Relaxed structures: P21/m HfS3(001) on Fm-3m Mg2Ge(110)

3 cells of HfS3(001) on 2 of Mg2Ge(110), with [1-10] along [001]; the film is strained by +2.0% and +1.6% in the plane and −0.9% along its normal. The learned potential PET-MAD placed the film on the substrate, for up to three pairs of terminations. DFT then relaxed up to 6 Å on each side of the interface, with the rest of the substrate held and the rest of the film rigid, and the same atoms of each slab alone.

The interface (20 Ge, 18 Hf, 40 Mg and 54 S atoms), relaxed in r2SCAN+rVV10:
132
Lattice="0 6.3425 0 -8.9696 0 0 0 0 60.48" pbc="T T F"
Ge -6.726 3.172 7.344
Ge -2.241 3.172 7.344
Mg -4.484 1.714 7.437
Mg 0.001 1.714 7.437
Mg -4.484 4.628 7.439
Mg 0.001 4.628 7.439
Ge -4.485 0 9.559
Ge 0 0 9.559
Mg -6.727 1.612 9.591
Mg -2.242 1.612 9.591
Mg -6.726 4.731 9.59
Mg -2.241 4.731 9.59
Mg -4.485 1.586 11.857
Mg 0 1.586 11.857
Ge -6.727 3.171 11.857
Ge -2.242 3.171 11.857
Mg -4.485 4.757 11.857
Mg 0 4.757 11.857
Ge -4.485 0 14.1
Ge 0 0 14.1
Mg -6.727 1.586 14.1
Mg -2.242 1.586 14.1
Mg -6.727 4.757 14.1
Mg -2.242 4.757 14.1
Mg -4.485 1.586 16.342
Mg 0 1.586 16.342
Ge -6.727 3.171 16.342
Ge -2.242 3.171 16.342
Mg -4.485 4.757 16.342
Mg 0 4.757 16.342
Ge -4.485 0 18.584
Ge 0 0 18.584
Mg -6.727 1.586 18.584
Mg -2.242 1.586 18.584
Mg -6.727 4.757 18.584
Mg -2.242 4.757 18.584
Mg -4.485 1.586 20.827
Mg 0 1.586 20.827
Ge -6.727 3.171 20.827
Ge -2.242 3.171 20.827
Mg -4.485 4.757 20.827
Mg 0 4.757 20.827
Ge -4.484 0 23.055
Ge 0.001 0 23.055
Mg -6.726 1.579 23.06
Mg -2.243 1.579 23.054
Mg -6.727 4.764 23.059
Mg -2.241 4.764 23.054
Mg -4.473 1.629 25.259
Mg -0.01 1.628 25.255
Ge -6.726 3.171 25.295
Ge -2.241 3.171 25.297
Mg -4.471 4.715 25.255
Mg -0.009 4.714 25.259
Ge -4.48 0.009 27.391
Ge -0.002 6.334 27.389
Mg -6.757 1.516 27.451
Mg -2.261 1.538 27.494
Mg -6.695 4.826 27.452
Mg -2.22 4.804 27.495
S -7.321 2.268 29.807
S -2.869 2.275 29.84
S -6.125 4.074 29.807
S -1.608 4.066 29.841
S -4.422 0.047 29.924
S -0.055 6.294 29.924
Hf -2.238 0 31.268
Hf -5.131 2.104 31.331
Hf -8.315 4.237 31.332
S -6.723 6.341 32.247
S -0.739 2.108 32.25
S -3.738 4.232 32.25
S -6.723 3.171 33.113
S -3.705 1.065 33.165
S -0.771 5.277 33.166
Hf -8.217 1.055 34.071
Hf -2.238 3.17 34.071
Hf -5.228 5.284 34.071
S -6.117 0.849 35.596
S -1.345 1.279 35.612
S -0.137 2.963 35.596
S -4.335 3.393 35.612
S -3.127 5.077 35.596
S -7.325 5.507 35.612
S -3.829 0.915 38.645
S -6.819 3.03 38.645
S -0.839 5.144 38.645
S -8.018 1.34 38.664
S -2.039 3.454 38.664
S -5.029 5.568 38.664
Hf -5.918 1.135 40.189
Hf -8.907 3.249 40.189
Hf -2.928 5.363 40.189
S -1.434 1.135 41.079
S -4.424 3.249 41.079
S -7.414 5.364 41.079
S -4.422 0.079 42.02
S -7.412 2.193 42.02
S -1.432 4.308 42.02
Hf -8.909 0.077 42.913
Hf -2.929 2.192 42.913
Hf -5.919 4.306 42.913
S -0.829 1.985 44.438
S -3.819 4.1 44.438
S -6.808 6.214 44.438
S -2.036 0.301 44.454
S -5.026 2.415 44.454
S -8.016 4.529 44.454
S -8.71 0.362 47.506
S -7.51 2.052 47.487
S -2.73 2.476 47.506
S -1.53 4.166 47.487
S -5.72 4.59 47.506
S -4.52 6.28 47.487
Hf -6.609 0.157 49.03
Hf -0.629 2.271 49.03
Hf -3.619 4.385 49.03
S -2.124 0.157 49.915
S -5.114 2.271 49.915
S -8.104 4.385 49.915
S -8.103 1.216 50.853
S -2.124 3.33 50.853
S -5.114 5.445 50.853
Hf -3.62 1.214 51.743
Hf -6.61 3.328 51.743
Hf -0.63 5.442 51.743
S -1.524 1.009 53.269
S -5.71 1.428 53.283
S -4.514 3.123 53.269
S -8.7 3.542 53.283
S -7.504 5.238 53.269
S -2.72 5.656 53.283

The strained slab of P21/m HfS3(001) alone (18 Hf and 54 S atoms), relaxed in r2SCAN+rVV10:
72
Lattice="0 6.3425 0 -8.9696 0 0 0 0 38.4" pbc="T T F"
S -4.327 0.21 7.459
S -3.129 1.911 7.463
S -7.317 2.324 7.459
S -6.119 4.025 7.463
S -1.337 4.439 7.459
S -0.139 6.139 7.463
Hf -2.234 0.002 8.996
Hf -5.224 2.116 8.996
Hf -8.214 4.23 8.996
S -6.719 0.001 9.887
S -0.739 2.115 9.887
S -3.729 4.229 9.887
S -3.729 1.058 10.83
S -6.719 3.172 10.83
S -0.739 5.286 10.83
Hf -8.214 1.056 11.72
Hf -2.234 3.17 11.72
Hf -5.224 5.284 11.72
S -6.113 0.85 13.246
S -0.133 2.964 13.246
S -3.123 5.078 13.246
S -1.341 1.279 13.261
S -4.331 3.393 13.261
S -7.321 5.508 13.261
S -3.825 0.916 16.295
S -8.015 1.34 16.314
S -6.815 3.03 16.295
S -2.035 3.454 16.314
S -0.835 5.144 16.295
S -5.025 5.569 16.314
Hf -5.914 1.135 17.838
Hf -8.903 3.25 17.838
Hf -2.924 5.364 17.838
S -1.431 1.136 18.728
S -4.42 3.25 18.728
S -7.41 5.364 18.728
S -4.418 0.08 19.67
S -7.408 2.194 19.67
S -1.428 4.308 19.67
Hf -8.905 0.078 20.562
Hf -2.925 2.192 20.562
Hf -5.915 4.306 20.562
S -2.033 0.301 22.103
S -0.825 1.986 22.088
S -5.022 2.416 22.103
S -3.815 4.1 22.088
S -8.012 4.53 22.103
S -6.805 6.214 22.088
S -7.506 2.052 25.136
S -1.527 4.166 25.136
S -4.516 6.28 25.136
S -8.706 0.362 25.155
S -2.726 2.477 25.155
S -5.716 4.591 25.155
Hf -6.605 0.158 26.68
Hf -0.625 2.272 26.68
Hf -3.615 4.386 26.68
S -2.12 0.157 27.564
S -5.11 2.272 27.564
S -8.1 4.386 27.564
S -8.1 1.217 28.502
S -2.12 3.331 28.502
S -5.11 5.445 28.502
Hf -3.616 1.214 29.392
Hf -6.606 3.329 29.392
Hf -0.626 5.443 29.392
S -1.521 1.01 30.918
S -5.706 1.428 30.933
S -4.511 3.124 30.918
S -8.696 3.542 30.933
S -7.5 5.238 30.918
S -2.716 5.657 30.933
